Relaxed structures: amorphous As5S48Te42Se5

A learned potential made each cell by melting and quenching, and DFT then relaxed it at 0 K.

A cell of the glass, with its volume free (As6S48Se5Te42), relaxed in r2SCAN+rVV10:
101
Lattice="14.6289 0 0 0 14.6289 0 0 0 14.6289" pbc="T T T"
S 4.389 7.87 0.111
Te 12.943 5.511 0.253
Te 8.017 0.482 0.776
Te 12.857 9.892 0.844
Te 10.374 13.771 0.856
Te 5.384 4.497 1.002
Te 1.137 13.632 1.191
S 9.966 3.608 1.666
S 4.547 6.763 1.78
Se 0.251 5.34 1.946
S 9.28 8.054 1.928
S 0.402 9.219 1.911
Te 6.293 10.788 1.92
Te 3.578 10.551 2.105
Te 3.182 2.834 2.362
S 12.651 11.737 2.389
S 9.199 11.904 2.413
Se 8.346 2.321 2.515
Te 11.548 7.574 2.927
S 11.488 3.588 3.004
Te 13.878 14.493 2.957
S 0.105 2.078 3.427
Te 2.778 12.92 3.443
Te 0.136 7.461 3.54
As 10.858 11.152 3.708
S 5.133 13.935 3.758
S 5.082 2.644 3.903
S 5.628 4.613 4.151
S 1.904 1.754 4.337
Te 11.078 5.374 4.613
Te 7.016 11.562 4.636
S 10.567 13.186 4.808
S 4.974 8.63 4.998
S 4.055 5.559 5.087
Te 8.565 9.376 5.468
Se 0.608 9.727 5.461
S 4.946 10.525 5.635
Te 5.476 0.121 5.99
S 13.516 12.315 6.107
S 12.09 13.725 6.122
Te 6.471 7.586 6.688
Te 12.559 10.078 6.736
S 9.079 2.52 6.798
S 4.596 5.758 7.029
S 14.627 6.354 7.007
S 6.45 12.833 7.05
Te 0.487 3.142 7.099
Te 1.67 8.093 7.055
S 14.541 0.838 7.315
Se 7.115 3.5 7.266
S 11.279 7.101 7.657
Te 10.099 11.081 7.76
S 10.527 3.419 7.92
Te 1.943 14.332 8.059
As 13.285 7.012 8.763
S 5.958 0.773 9.124
Te 4.615 9.626 9.106
Te 11.306 13.228 9.134
S 6.456 2.735 9.248
S 1.586 11.254 9.245
Te 8.239 14.206 9.232
S 11.031 2.164 9.477
Te 10.027 8.095 9.488
S 12.81 4.99 9.668
Te 0.249 3.625 9.816
S 6.796 10.713 9.779
S 3.493 11.821 9.755
Te 3.463 5.64 10.038
Te 2.629 1.338 10.151
Te 1.364 9.057 10.373
Te 5.456 7.347 10.743
As 9.364 2.612 11.001
S 7.707 9.516 11.12
Te 10.129 5.891 11.276
S 8.723 0.451 11.432
S 12.894 10.714 11.394
Te 10.714 11.686 11.53
Te 1.322 6.057 11.838
Te 14.422 12.653 11.768
S 1.439 0.738 12.192
Te 7.562 5.356 12.209
As 5.441 12.8 12.268
S 4.996 10.66 12.928
S 10.382 2.899 12.989
Te 1.395 10.232 12.97
S 7.639 12.493 12.952
Te 2.731 2.767 13.083
Te 11.76 0.783 13.227
S 10.447 8.69 13.188
As 7.199 10.323 13.342
S 4.586 4.758 13.429
Te 5.22 1.5 13.5
S 14.02 3.627 13.568
S 13.646 7.285 13.552
S 13.526 13.296 13.866
S 7.434 6.971 14.012
S 10.343 10.547 14.058
Te 1.955 7.608 14.167
Se 4.526 13.816 14.25
S 13.404 2.026 14.615
As 9.637 7.041 14.611

A cell of the glass, with its volume free (As6S48Se5Te42), relaxed in r2SCAN+rVV10:
101
Lattice="14.3928 0 0 0 14.3928 0 0 0 14.3928" pbc="T T T"
S 1.117 4.296 0.119
S 3.932 9.561 0.491
Te 9.478 13.948 0.518
S 11.977 14.218 0.455
Te 11.647 3.838 0.608
S 1.49 13.698 0.774
S 6.223 13.901 1.205
Te 5.561 11.368 1.266
Te 13.869 7.429 1.358
S 10.903 9.207 1.518
S 5.142 4.604 1.559
Te 2.954 1.205 1.72
Se 9.102 4.335 1.747
S 10.295 7.266 1.708
S 1.782 7.041 1.892
As 8.91 10.284 1.924
S 9.899 12.207 2.475
Te 1.37 4.442 2.638
Te 1.558 11.515 2.71
Te 12.697 13.871 2.656
S 3.93 3.593 2.816
Te 12.85 5.081 2.87
S 5.413 8.417 2.924
S 1.065 1.929 3.008
Te 6.604 6.368 2.994
S 3.791 12.028 3.191
As 5.706 0.04 3.365
S 12.099 1.744 3.363
As 9.002 1.656 3.494
S 6.736 1.988 3.742
S 9.517 3.832 3.855
Te 12.863 9.655 3.898
S 8.675 9.72 4.174
Se 7.288 12.672 4.161
Te 9.241 7.398 4.513
Te 1.454 6.878 5.001
Te 1.082 9.746 5.05
Te 5.152 9.086 5.537
S 9.444 0.824 5.614
As 12.622 1.689 5.633
Te 4.849 5.882 5.568
S 13.582 3.66 5.919
S 11.725 10.419 5.936
Te 5.827 12.005 6.136
S 11.962 12.432 6.106
Te 1.552 2.294 6.17
S 10.57 2.309 6.427
S 6.723 4.611 6.446
Se 3.289 0.286 6.689
Te 14.29 12.621 6.803
S 8.57 7.774 6.907
S 12.658 7.212 7.135
S 7.822 11.337 7.321
S 3.437 5.541 7.748
Te 0.671 6.84 7.661
S 3.115 11.301 7.788
As 8.043 5.798 7.854
S 11.638 5.68 7.977
Te 4.993 1.094 8.347
Te 4.445 9.348 8.364
S 8.735 0.047 8.504
Te 0.794 3.204 8.814
S 8.186 1.934 8.902
Te 14.049 10.746 8.916
S 14.02 0.917 9.007
S 6.525 6.878 9.229
Se 10.411 9.827 9.284
Te 6.744 11.072 9.506
Te 4.873 5.142 9.628
S 11.094 6.327 9.849
Te 11.2 12.06 9.832
Te 1.925 12.232 9.782
S 9.817 2.832 9.913
S 2.436 3.19 10.502
Te 4.649 13.837 10.469
Te 8.57 13.191 10.671
S 13.399 0.5 10.872
S 8.842 4.034 11.189
Te 3.49 7.621 11.337
Te 12.38 4.935 11.418
Te 0.472 6.417 11.447
Te 13.477 8.833 11.67
S 0.394 13.72 11.811
S 6.136 2.557 11.891
Te 9.061 8.572 12.028
S 5.608 10.296 12.111
Te 2.732 0.951 12.303
Se 11.806 11.721 12.381
Te 3.007 10.173 12.737
S 9.694 1.247 12.85
As 8.181 2.824 13.094
Te 9.381 11.299 13.124
S 6.157 11.904 13.198
S 4.662 2.303 13.285
Te 6.747 6.006 13.316
Te 10.895 6.316 13.611
Te 4.055 6.224 13.734
S 2.988 13.271 13.829
S 7.646 8.132 14.027
Te 0.257 9.875 13.966
S 14.095 2.981 14.063

A cell of the glass, with its volume free (As6S48Se5Te42), relaxed in r2SCAN+rVV10:
101
Lattice="14.4784 0 0 0 14.4784 0 0 0 14.4784" pbc="T T T"
S 6.467 4.823 0.356
S 9.771 1.094 0.524
S 11.599 9.03 0.839
Te 1.457 11.251 0.906
Te 10.934 6.596 1.008
S 4.626 14.12 1.08
S 5.754 3.195 1.354
S 0.549 2.24 1.571
S 2.37 5.01 1.784
Te 12.629 3.043 1.947
Te 6.842 13.164 1.949
S 9.97 4.372 2.074
S 3.977 8.204 2.103
S 1.049 6.478 2.371
S 12.801 9.139 2.491
S 3.698 0.187 2.792
S 1.812 3.285 2.751
S 9.343 11.868 2.817
Te 12.069 12.109 3.196
S 5.505 8.795 3.339
S 8.785 9.991 3.358
S 0.058 12.782 3.418
Te 6.884 2.89 3.515
Te 7.09 6.929 3.563
As 2.507 7.583 3.734
S 1.131 9.421 3.733
S 3.262 12.891 3.653
Te 11.484 7.102 3.785
S 11.443 14.445 3.767
S 9.737 5.238 3.932
Te 5.608 12.179 4.358
Te 12.859 3.743 4.617
S 4.896 2.762 4.817
As 9.591 14.143 5.057
S 9.606 9.633 5.237
S 2.033 10.536 5.232
Se 14.096 1.6 5.292
S 6.004 14.281 5.401
As 0.165 11.912 5.52
Te 4.171 4.969 5.679
S 1.389 2.638 6.129
S 10.034 1.604 6.226
Te 6.929 5.929 6.226
Te 13.419 8.725 6.377
Te 0.511 6.554 6.645
Te 9.725 6.753 6.705
S 10.413 12.797 6.706
S 1.164 13.494 6.707
Te 8.637 11.174 6.814
S 8.26 1.786 7.21
Te 3.093 7.609 7.226
S 10.448 4.553 7.285
S 5.993 8.979 7.265
Te 4.496 14.045 7.434
S 5.307 10.857 7.564
S 1.116 2.657 8.173
Te 13.621 13.699 8.441
S 13.972 3.831 8.562
Te 2.66 10.391 8.649
Te 4.284 4.089 8.777
As 7.923 0.172 8.858
S 5.799 0.972 8.89
Te 12.78 9.596 8.98
Te 12.257 2.124 9.395
Te 6.703 5.135 9.377
Te 9.285 7.845 9.702
Te 10.353 4.29 9.756
Te 2.678 6.144 9.828
Te 11.91 6.781 9.965
Te 6.032 8.263 10.014
S 10.411 12.474 10.139
Te 0.767 9.07 10.195
Te 6.16 11.204 10.181
Te 3.388 12.678 10.297
S 11.818 13.887 10.492
S 8.455 1.341 10.756
Te 0.597 13.233 10.783
Se 3.38 1.516 11.429
Te 0.755 1.541 11.499
As 10.435 11.071 11.987
S 12.641 10.712 12.099
As 8.243 14.036 12.22
S 5.988 13.654 12.298
Te 1.8 4.548 12.36
Se 5.431 7.65 12.549
Te 9.557 7.543 12.557
S 6.305 11.661 12.708
Se 13.945 7.36 12.811
S 3.614 3.079 12.988
Se 7.351 4.066 12.955
Te 9.938 4.296 13.105
S 2.162 10.245 13.241
S 10.732 1.921 13.431
Te 1.947 7.865 13.388
Te 7.382 8.674 13.8
S 10.44 12.467 13.809
S 13.484 14.012 14.099
S 7.893 0.645 14.222
Te 1.455 13.733 14.179
Te 13.406 5.302 14.42
Te 12.709 11.726 14.469
